Relaxed crystal structures

Lu2OsIr3 (P63/mmc), relaxed in r2SCAN:
{"group": "P6_3/mmc", "cell": {"a": 5.29, "c": 8.544}, "sites": [["Lu", "4f", "1/3", "2/3", 0.065], ["Os", "2a", 0, 0, 0], ["Ir", "6h", 0.8303, 0.6606, 0.25]]}

LuIr2 (Fd-3m), relaxed in r2SCAN:
{"group": "Fd-3m", "origin": 2, "cell": {"a": 7.463}, "sites": [["Lu", "8a", 0.125, 0.125, 0.125], ["Ir", "16d", 0.5, 0.5, 0.5]]}

Lu2Ir3Al (P63/mmc), relaxed in r2SCAN:
{"group": "P6_3/mmc", "cell": {"a": 5.495, "c": 7.855}, "sites": [["Lu", "4f", "1/3", "2/3", 0.0614], ["Ir", "6h", 0.8298, 0.6596, 0.25], ["Al", "2a", 0, 0, 0]]}

Lu2ReIr3 (P63/mmc), relaxed in r2SCAN:
{"group": "P6_3/mmc", "cell": {"a": 5.384, "c": 8.318}, "sites": [["Lu", "4f", "1/3", "2/3", 0.0638], ["Re", "2a", 0, 0, 0], ["Ir", "6h", 0.8296, 0.6592, 0.25]]}

Lu2RuIr3 (P63/mmc), relaxed in r2SCAN:
{"group": "P6_3/mmc", "cell": {"a": 5.278, "c": 8.553}, "sites": [["Lu", "4f", "1/3", "2/3", 0.0657], ["Ru", "2a", 0, 0, 0], ["Ir", "6h", 0.8303, 0.6606, 0.25]]}

LuThIr4 (F-43m), relaxed in r2SCAN:
{"group": "F-43m", "cell": {"a": 7.585}, "sites": [["Lu", "4a", 0, 0, 0], ["Th", "4c", 0.25, 0.25, 0.25], ["Ir", "16e", 0.6258, 0.6258, 0.6258]]}

LaLuIr4 (F-43m), relaxed in r2SCAN:
{"group": "F-43m", "cell": {"a": 7.593}, "sites": [["Lu", "4a", 0, 0, 0], ["La", "4c", 0.25, 0.25, 0.25], ["Ir", "16e", 0.6254, 0.6254, 0.6254]]}

Lu2Ir3Si (R-3m), relaxed in r2SCAN:
{"group": "R-3m", "cell": {"a": 5.479, "c": 11.596}, "sites": [["Lu", "6c", 0, 0, 0.3736], ["Ir", "9d", 0.5, 0, 0.5], ["Si", "3a", 0, 0, 0]]}

LuHfIr2 (P4/mmm), relaxed in r2SCAN:
{"group": "P4/mmm", "cell": {"a": 3.184, "c": 7.125}, "sites": [["Lu", "1a", 0, 0, 0], ["Hf", "1b", 0, 0, 0.5], ["Ir", "2h", 0.5, 0.5, 0.2694]]}

LuScIr2 (P4/mmm), relaxed in r2SCAN:
{"group": "P4/mmm", "cell": {"a": 3.25, "c": 6.649}, "sites": [["Lu", "1a", 0, 0, 0], ["Sc", "1b", 0, 0, 0.5], ["Ir", "2h", 0.5, 0.5, 0.2621]]}

LuIr2Si (I41/amd), relaxed in r2SCAN:
{"group": "I4_1/amd", "origin": 2, "cell": {"a": 4.013, "c": 34.524}, "sites": [["Lu", "8e", 0, 0.25, 0.0496], ["Ir", "4a", 0, 0.75, 0.125], ["Ir", "4b", 0, 0.25, 0.375], ["Ir", "8e", 0, 0.25, 0.2288], ["Si", "8e", 0, 0.25, 0.1623]]}

CaLuIr4 (F-43m), relaxed in r2SCAN:
{"group": "F-43m", "cell": {"a": 7.493}, "sites": [["Ca", "4a", 0, 0, 0], ["Lu", "4c", 0.25, 0.25, 0.25], ["Ir", "16e", 0.625, 0.625, 0.625]]}
